Relaxed surfaces of WTa3Si2 (Fmm2)

Miller indices refer to the conventional cell with roughly a = 5.0 Å, b = 8.7 Å, c = 8.6 Å. A slab's termination, or an adsorbate's site, needn't be the most stable one. Unless it was free, the lattice is the bulk crystal's, which may come from another functional.

A (111) slab (8 Si, 12 Ta and 4 W atoms), relaxed in r2SCAN with the first 10 atoms held:
24
Lattice="4.9817 0 0 1.273 4.8385 0 0 0 29.1594" pbc="T T F"
Si 4.927 3.827 11.668
Ta 2.436 4.542 12.027
W 1.163 2.23 13.297
Si 3.654 2.851 13.609
Ta 3.657 0.264 13.944
Ta 2.378 4.463 15.216
Si 2.381 1.876 15.55
Ta 4.872 2.59 15.909
W 3.599 0.279 17.18
Si 1.108 0.9 17.492
Si 1.195 0.883 7.6
Ta 1.175 3.427 7.676
Ta 3.67 1.667 8.231
W 3.67 4.135 9.365
Si 6.18 4.826 9.743
Ta 1.221 2.209 10.057
Ta 3.633 1.581 11.347
Ta 2.401 3.159 17.821
Ta 4.811 2.532 19.084
Si 6.102 4.762 19.435
Ta 2.343 0.638 19.827
W 2.452 3.101 20.818
Ta 4.7 1.373 21.49
Si 4.913 3.871 21.589

A (111) slab (8 Si, 12 Ta and 4 W atoms), relaxed in r2SCAN with the first 10 atoms held:
24
Lattice="4.9817 0 0 1.273 4.8385 0 0 0 29.1612" pbc="T T F"
Si 6.2 4.803 11.645
Ta 1.221 2.215 11.98
Ta 3.651 1.576 13.252
Si 4.927 3.827 13.587
Ta 2.436 4.542 13.946
W 1.163 2.23 15.216
Si 3.654 2.851 15.528
Ta 3.657 0.264 15.863
Ta 2.378 4.463 17.134
Si 2.381 1.876 17.469
Si 2.375 1.891 7.553
W 4.82 1.407 7.76
Ta 3.754 4.12 8.192
Ta 1.175 3.532 9.314
Si 1.248 0.926 9.726
Ta 3.71 1.667 10.071
W 3.704 4.167 11.339
Ta 4.875 2.605 17.813
W 3.578 0.274 19.107
Si 1.059 0.914 19.389
Ta 2.423 3.152 19.787
Ta 4.848 2.53 20.971
Ta 2.487 0.651 21.442
Si 6.182 4.751 21.545

A (001) slab (8 Si, 12 Ta and 4 W atoms), relaxed in r2SCAN with the first 12 atoms held:
24
Lattice="4.9817 0 0 -2.4358 4.3456 0 0 0 30.7265" pbc="T T F"
W 1.273 2.173 11.773
Si 2.491 0 12.469
Si -1.218 2.173 12.469
Ta 0 0 13.268
Ta 2.488 1.461 14.63
Ta 0.058 2.885 14.63
W 0 0 16.096
Si 2.491 0 16.792
Si -1.218 2.173 16.792
Ta 1.273 2.173 17.591
Ta 3.767 0.712 18.953
Ta -1.221 3.634 18.953
W 0 0 7.912
Si 2.491 0 7.951
Si -1.218 2.173 7.951
Ta 1.273 2.173 9.018
Ta 3.763 0.714 10.286
Ta -1.217 3.632 10.286
W 1.273 2.173 20.416
Si 2.491 0 21.101
Si -1.218 2.173 21.101
Ta 0 0 22.076
Ta 2.472 1.47 23.158
Ta 0.074 2.875 23.158

A (110) slab (10 Si, 15 Ta and 5 W atoms), relaxed in r2SCAN:
30
Lattice="4.9817 0 0 0 8.6463 0 0 0 25.0146" pbc="T T F"
Ta 2.474 8.633 7.83
Si 1.153 2.181 7.95
Si 1.111 6.442 7.963
Ta 3.613 2.852 8.258
W 3.519 5.659 8.501
Ta 4.94 0.001 8.887
Ta 1.215 4.335 9.499
W 2.437 1.506 10.29
Si 4.958 2.163 10.335
Ta 2.441 7.265 10.332
Si 4.967 6.483 10.365
Ta 3.628 4.322 11.028
Ta 4.919 0.005 11.83
Si 3.654 2.173 12.507
Ta 1.163 2.974 12.507
W 1.163 5.735 12.507
Si 3.654 6.465 12.507
Ta 2.389 0.005 13.185
Ta 3.68 4.322 13.987
Si 2.34 6.483 14.65
W 4.87 1.506 14.725
Si 2.349 2.163 14.679
Ta 4.867 7.265 14.682
Ta 1.111 4.335 15.516
Ta 2.368 0.001 16.128
W 3.789 5.659 16.513
Ta 3.695 2.852 16.756
Si 1.173 2.181 17.065
Si 1.214 6.442 17.051
Ta 4.833 8.633 17.185

A (101) slab (10 Si, 15 Ta and 5 W atoms), relaxed in r2SCAN with the first 8 atoms held:
30
Lattice="5.0031 0 0 0 8.5968 0 0 0 25.0275" pbc="T T F"
W 2.551 4.298 11.05
Ta 1.259 0 11.802
Si 2.583 2.149 12.488
Ta 0.082 2.89 12.488
Ta 0.082 5.706 12.488
Si 2.583 6.448 12.488
W 3.818 0 13.225
Ta 2.526 4.298 13.978
Ta 3.697 0 7.832
Si 0.119 2.141 7.951
Si 0.119 6.456 7.951
Ta 2.659 2.896 8.286
Ta 2.659 5.701 8.286
W 1.255 0 8.937
Ta 4.981 4.298 9.48
Ta 3.819 1.429 10.311
Si 1.289 2.169 10.311
Si 1.289 6.427 10.311
Ta 3.819 7.168 10.311
Ta 1.335 1.428 14.679
Si 3.871 2.178 14.67
Si 3.871 6.419 14.67
Ta 1.335 7.169 14.679
W 0.134 4.298 15.522
Ta 3.812 0 16.134
Ta 2.503 2.892 16.715
Ta 2.503 5.705 16.715
W 1.336 0 17.014
Si 0.038 2.189 17.047
Si 0.038 6.408 17.047

A (113) slab (10 Si, 15 Ta and 5 W atoms), relaxed in r2SCAN with the first 10 atoms held:
30
Lattice="4.9817 0 0 -1.1629 7.8217 0 0 0 25.7084" pbc="T T F"
Ta 2.488 5.987 10.846
Si 1.218 1.764 11.053
Si 3.764 7.775 12.254
Ta 2.494 3.552 12.461
Ta 2.436 0.395 12.92
W 0 5.58 12.875
Ta -0.058 2.365 13.247
Si 2.491 5.964 13.455
Si 1.218 4.153 14.656
Ta 3.767 7.752 14.863
Si 0.086 7.221 7.36
Ta 3.797 2.897 7.886
Ta 2.536 7.797 8.152
W 1.224 5.057 8.299
Si 3.721 5.442 8.411
Ta 1.253 1.772 8.453
Si 2.479 3.577 9.89
Ta 0.045 7.131 10.054
W 3.689 1.334 10.477
Ta -0.041 4.055 10.503
W 2.493 1.91 15.32
Ta 3.729 4.619 15.298
Ta 1.246 6.616 15.651
Si -0.031 2.332 15.824
Ta 1.172 4.187 17.255
Si 3.702 0.455 17.354
W 3.701 5.978 17.542
Ta 1.208 0.977 17.56
Ta 3.631 2.995 17.855
Si 1.145 6.506 18.349

A (131) slab (10 Si, 15 Ta and 5 W atoms), relaxed in r2SCAN with the first 10 atoms held:
30
Lattice="5.0031 0 0 1.2006 7.816 0 0 0 25.6701" pbc="T T F"
W 3.751 4.119 10.847
Si 1.249 7.734 11.04
Si 2.516 5.917 12.237
Ta 3.727 1.673 12.458
Ta 1.283 3.692 12.814
Ta 5.018 6.325 12.856
W 1.283 0.484 13.241
Si 3.784 4.1 13.433
Si 5.052 2.282 14.63
Ta 2.459 5.854 14.851
Si 1.242 5.449 7.353
Ta 2.386 1.024 7.898
Ta 5.022 3.151 8.14
Ta 3.779 5.837 8.103
Si 2.522 3.571 8.373
W 6.176 7.701 8.53
Si 3.799 1.759 9.869
Ta 1.227 5.242 10.051
Ta 1.328 2.18 10.443
Ta 3.779 7.306 10.422
Ta 3.737 0 15.228
Ta 2.518 2.715 15.259
W 4.985 4.744 15.654
Si 1.247 0.434 15.754
Ta 5.055 2.261 17.218
Si 3.755 6.457 17.354
Ta 1.253 6.867 17.522
W 2.627 1.199 17.604
Ta 2.477 4.171 17.582
Si 5.019 4.62 18.317

A (010) slab (8 Si, 12 Ta and 4 W atoms), relaxed in r2SCAN with the first 12 atoms held:
24
Lattice="5.0031 0 0 -2.4681 4.352 0 0 0 30.6856" pbc="T T F"
W 2.519 1.447 11.748
Ta 0.076 2.87 11.748
Ta 4.988 0.009 13.156
Si 2.487 0.009 13.898
Si 3.754 2.185 13.898
Ta 1.252 2.185 14.639
Ta 3.811 0.694 16.047
W -1.216 3.623 16.047
Ta 1.252 2.185 17.455
Si 2.487 0.009 18.196
Si 3.754 2.185 18.196
Ta 4.988 0.009 18.937
Ta 3.764 0.722 7.541
W -1.339 3.694 7.705
Ta 1.25 2.186 8.631
Si 2.513 0.014 9.628
Si 3.763 2.159 9.628
Ta -2.458 4.346 10.34
W 2.522 1.445 20.396
Ta 0.043 2.889 20.367
Ta -2.454 4.344 21.673
Si -1.211 2.164 22.697
Si 0.056 4.338 22.697
Ta 1.297 2.159 22.843

A (130) slab (18 Si, 27 Ta and 9 W atoms), relaxed in r2SCAN:
54
Lattice="8.6463 0 0 0 8.6919 0 0 0 24.9059" pbc="T T F"
Si 2.18 4.424 7.368
Si 6.477 4.359 7.37
Ta 8.627 5.81 7.546
Ta 0.021 2.92 7.61
Ta 1.31 8.583 7.637
W 7.452 8.493 7.79
Si 6.363 2.108 8.396
Si 2.31 2.14 8.471
Ta 4.327 0.514 8.753
Ta 4.319 3.758 8.76
W 2.779 6.446 8.787
Ta 5.758 6.434 8.756
Ta 8.634 1.419 9.927
Ta 1.38 4.198 9.945
W 7.23 4.197 9.926
Ta 0.003 7.071 9.964
Si 2.159 8.643 10.006
Si 6.486 8.616 10.043
Ta 5.705 2.114 11.148
W 2.882 2.103 11.168
Ta 4.344 4.926 11.182
Si 2.177 6.395 11.242
Si 6.499 6.388 11.246
Ta 4.327 7.858 11.266
Ta 0.021 2.751 12.401
Si 2.163 4.22 12.453
Si 6.528 4.22 12.453
Ta 0.021 5.688 12.505
Ta 1.377 8.566 12.453
W 7.212 8.566 12.453
Ta 4.327 0.582 13.639
Si 2.177 2.045 13.664
Si 6.499 2.051 13.66
Ta 4.344 3.513 13.724
W 2.882 6.336 13.738
Ta 5.705 6.326 13.758
Ta 0.003 1.368 14.942
Si 2.159 8.489 14.899
Si 6.486 8.515 14.863
Ta 1.38 4.242 14.961
W 7.23 4.242 14.98
Ta 8.634 7.02 14.979
W 2.779 1.993 16.119
Ta 4.319 4.682 16.146
Ta 5.758 2.005 16.15
Ta 4.327 7.926 16.153
Si 2.31 6.3 16.435
Si 6.363 6.331 16.509
W 7.452 8.639 17.116
Ta 0.021 5.52 17.296
Ta 1.31 8.549 17.269
Ta 8.627 2.629 17.36
Si 2.18 4.016 17.538
Si 6.477 4.08 17.535

A (100) slab (10 Si, 15 Ta and 5 W atoms), relaxed in r2SCAN:
30
Lattice="6.0964 0 0 0.035 6.0963 0 0 0 27.4912" pbc="T T F"
Si 2.897 0.015 7.553
Ta 4.124 1.982 8.72
Ta 5.065 5.12 8.738
Ta 2.187 3.989 8.853
W 0.948 0.895 8.975
Si 6.11 3.065 9.859
Si 3.057 0.021 9.995
Ta 5.096 1.032 11.235
Ta 2.08 2.092 11.222
W 4.122 4.105 11.199
Ta 1.031 5.092 11.205
Si 6.106 3.051 12.489
Si 3.078 6.087 12.493
W 1.038 1.018 13.746
Ta 4.038 2.047 13.746
Ta 2.069 4.041 13.746
Ta 5.159 5.141 13.746
Si 6.106 3.051 15.003
Si 3.078 6.087 14.998
Ta 5.096 1.032 16.256
Ta 2.08 2.092 16.269
W 4.122 4.105 16.293
Ta 1.031 5.092 16.286
Si 3.057 0.021 17.496
Si 6.11 3.065 17.633
W 0.948 0.895 18.516
Ta 2.187 3.989 18.639
Ta 4.124 1.982 18.771
Ta 5.065 5.12 18.753
Si 2.897 0.015 19.938

A (012) slab (12 Si, 18 Ta and 6 W atoms), relaxed in r2SCAN with the first 12 atoms held:
36
Lattice="5.0365 0 0 -2.5182 9.6226 0 0 0 25.2331" pbc="T T F"
Ta 2.518 3.164 11.312
Ta 2.518 6.358 11.394
Si -1.259 8.637 11.645
Si 1.259 8.637 11.645
W 0 1.247 11.99
Ta 0 4.488 11.978
Ta 0 7.004 13.243
Ta 2.518 0.575 13.325
Si 1.259 2.855 13.577
Si 3.777 2.855 13.577
W 2.518 5.087 13.921
Ta 2.518 8.328 13.91
Ta 0 5.209 7.559
Si 1.328 0.96 7.678
Si 3.709 0.96 7.678
Ta 0 8.124 7.707
Ta 2.518 6.395 8.144
W 2.518 3.141 8.343
Ta 2.518 8.936 9.268
Ta 0 2.471 9.446
Si -1.242 4.809 9.74
Si 1.242 4.809 9.74
Ta 2.518 0.655 10.064
W 0 7.058 10.059
Ta 0 1.196 15.176
Ta 0 4.429 15.2
Si -1.236 6.709 15.508
Si 1.236 6.709 15.508
W 0 9.021 15.868
Ta 2.518 2.547 15.951
Ta 2.518 8.311 16.997
Ta 2.518 5.101 17.085
W 0 3.259 17.446
Si 1.218 0.915 17.563
Si 3.819 0.915 17.563
Ta 0 5.963 17.701
